Relaxed surfaces of MnNi3Ge2 (P21/m)

Miller indices refer to the conventional cell with roughly a = 5.5 Å, b = 3.8 Å, c = 7.1 Å, beta = 90.3°. A slab's termination, or an adsorbate's site, needn't be the most stable one. Unless it was free, the lattice is the bulk crystal's, which may come from another functional.

A (100) slab (8 Ge, 4 Mn and 12 Ni atoms), relaxed in r2SCAN:
24
Lattice="3.6842 0 0 0 7.064 0 0 0 25.4308" pbc="T T F"
Ni 2.763 4.685 7.686
Ge 0.921 5.971 7.749
Ni 2.763 0.162 8.172
Ge 2.763 2.464 8.216
Ni 0.921 3.746 9.035
Mn 0.921 1.119 9.608
Mn 2.763 5.501 10.076
Ni 2.763 2.877 10.651
Ge 2.763 0.684 11.345
Ge 0.921 4.088 11.394
Ni 0.921 6.395 11.828
Ni 0.921 1.952 12.531
Ni 2.763 4.601 12.903
Ni 2.763 0.158 13.607
Ge 2.763 2.465 14.04
Ge 0.921 5.87 14.089
Ni 0.921 3.676 14.783
Mn 0.921 1.053 15.358
Mn 2.763 5.434 15.827
Ni 2.763 2.806 16.399
Ge 0.921 4.089 17.219
Ni 0.921 6.392 17.261
Ge 2.763 0.582 17.685
Ni 0.921 1.868 17.748

A (101) slab (24 Ge, 12 Mn and 36 Ni atoms), relaxed in r2SCAN:
72
Lattice="3.6842 0 0 0 18.0092 0 0 0 26.7135" pbc="T T F"
Ge 0.921 7.235 7.099
Ge 0.921 16.24 7.099
Mn 0.921 4.577 7.676
Ni 2.763 8.826 7.693
Mn 0.921 13.582 7.676
Ni 2.763 17.831 7.693
Ge 0.921 1.249 7.821
Ge 0.921 10.254 7.821
Ni 2.763 2.55 8.05
Ni 2.763 11.554 8.05
Ni 2.763 6.388 8.333
Ni 2.763 15.392 8.333
Ni 0.921 8.178 9.31
Ni 0.921 17.183 9.31
Ge 2.763 4.368 9.54
Ge 2.763 13.372 9.54
Ni 0.921 2.92 9.762
Ni 0.921 11.925 9.762
Mn 2.763 0.92 10.062
Mn 2.763 9.925 10.062
Ni 0.921 5.667 10.463
Ge 2.763 7.345 10.458
Ni 0.921 14.672 10.463
Ge 2.763 16.35 10.458
Ge 0.921 1.675 11.692
Ni 2.763 3.389 11.746
Ge 0.921 10.68 11.692
Ni 2.763 12.393 11.746
Mn 0.921 8.119 12.115
Mn 0.921 17.124 12.115
Ni 2.763 6.124 12.437
Ni 2.763 15.129 12.437
Ge 0.921 4.708 12.66
Ge 0.921 13.713 12.66
Ni 2.763 0.931 12.923
Ni 2.763 9.935 12.923
Ni 0.921 2.666 13.79
Ni 0.921 11.671 13.79
Ge 2.763 7.893 14.053
Ge 2.763 16.898 14.053
Ni 0.921 6.477 14.276
Ni 0.921 15.482 14.276
Mn 2.763 4.482 14.598
Mn 2.763 13.486 14.598
Ni 0.921 0.208 14.968
Ge 2.763 1.921 15.022
Ni 0.921 9.212 14.968
Ge 2.763 10.926 15.022
Ge 0.921 5.256 16.255
Ni 2.763 6.934 16.251
Ge 0.921 14.26 16.255
Ni 2.763 15.938 16.251
Mn 0.921 2.677 16.652
Mn 0.921 11.681 16.652
Ni 2.763 0.676 16.952
Ni 2.763 9.681 16.952
Ge 0.921 8.234 17.174
Ge 0.921 17.238 17.174
Ni 2.763 4.423 17.404
Ni 2.763 13.427 17.404
Ni 0.921 6.214 18.38
Ni 0.921 15.218 18.38
Ni 0.921 1.047 18.663
Ni 0.921 10.051 18.663
Ge 2.763 2.347 18.892
Ge 2.763 11.352 18.892
Ni 0.921 3.775 19.02
Mn 2.763 8.024 19.038
Ni 0.921 12.78 19.02
Mn 2.763 17.029 19.038
Ge 2.763 5.366 19.614
Ge 2.763 14.371 19.614

A (201) slab (32 Ge, 16 Mn and 48 Ni atoms), relaxed in r2SCAN:
96
Lattice="3.6842 0 0 0 30.2242 0 0 0 24.6754" pbc="T T F"
Ge 0.921 2.162 7.115
Ge 0.921 17.274 7.115
Ni 2.763 3.428 7.615
Ni 2.763 18.54 7.615
Mn 0.921 5.356 7.819
Mn 0.921 20.468 7.819
Ge 0.921 8.016 7.918
Ni 0.921 15.007 7.881
Ge 0.921 23.128 7.918
Ni 0.921 30.119 7.881
Ge 2.763 13.661 7.967
Ge 2.763 28.773 7.967
Ni 0.921 12.405 8.308
Ni 0.921 27.517 8.308
Mn 2.763 1.255 8.928
Ni 2.763 6.869 8.923
Ni 2.763 9.323 8.936
Mn 2.763 16.367 8.928
Ni 2.763 21.981 8.923
Ni 2.763 24.435 8.936
Ni 0.921 3.244 9.391
Ni 0.921 18.356 9.391
Ge 2.763 4.638 9.62
Ge 2.763 19.751 9.62
Ge 0.921 10.545 9.727
Ge 0.921 25.657 9.727
Ni 2.763 11.977 9.928
Ni 2.763 27.089 9.928
Ni 0.921 8.227 10.328
Mn 0.921 13.976 10.261
Ni 0.921 23.339 10.328
Mn 0.921 29.088 10.261
Ge 0.921 1.41 10.734
Ge 0.921 16.522 10.734
Ni 0.921 5.575 10.873
Ni 0.921 20.687 10.873
Ge 2.763 7.174 11.274
Ge 2.763 22.286 11.274
Ni 2.763 3.022 11.436
Ni 2.763 18.135 11.436
Ni 2.763 0.334 11.635
Mn 2.763 9.748 11.598
Ni 2.763 15.446 11.635
Mn 2.763 24.86 11.598
Ni 0.921 11.729 11.811
Ni 0.921 26.842 11.811
Ge 2.763 13.151 12.002
Ge 2.763 28.263 12.002
Ge 0.921 4.024 12.673
Ge 0.921 19.137 12.673
Ni 2.763 5.446 12.865
Ni 2.763 20.558 12.865
Ni 0.921 1.73 13.04
Ni 0.921 16.842 13.04
Mn 0.921 7.428 13.077
Mn 0.921 22.54 13.077
Ni 0.921 14.153 13.24
Ni 0.921 29.265 13.24
Ge 0.921 10.002 13.402
Ge 0.921 25.114 13.402
Ni 2.763 11.601 13.802
Ni 2.763 26.713 13.802
Ge 2.763 0.653 13.942
Ge 2.763 15.765 13.942
Ni 2.763 8.948 14.348
Ni 2.763 24.06 14.348
Mn 2.763 3.2 14.414
Mn 2.763 18.312 14.414
Ni 0.921 5.199 14.748
Ni 0.921 20.311 14.748
Ge 2.763 6.631 14.949
Ge 2.763 21.743 14.949
Ge 0.921 12.537 15.055
Ge 0.921 27.649 15.055
Ni 2.763 13.931 15.284
Ni 2.763 29.044 15.284
Mn 0.921 0.808 15.747
Ni 0.921 7.852 15.739
Mn 0.921 15.921 15.747
Ni 0.921 22.964 15.739
Ni 0.921 10.307 15.753
Ni 0.921 25.419 15.753
Ni 2.763 4.771 16.367
Ni 2.763 19.883 16.367
Ge 0.921 3.515 16.708
Ge 0.921 18.627 16.708
Ni 2.763 2.169 16.795
Ge 2.763 9.159 16.757
Ni 2.763 17.281 16.795
Ge 2.763 24.271 16.757
Mn 2.763 11.82 16.856
Mn 2.763 26.932 16.856
Ni 0.921 13.747 17.06
Ni 0.921 28.86 17.06
Ge 2.763 15.014 17.561
Ge 2.763 30.126 17.561
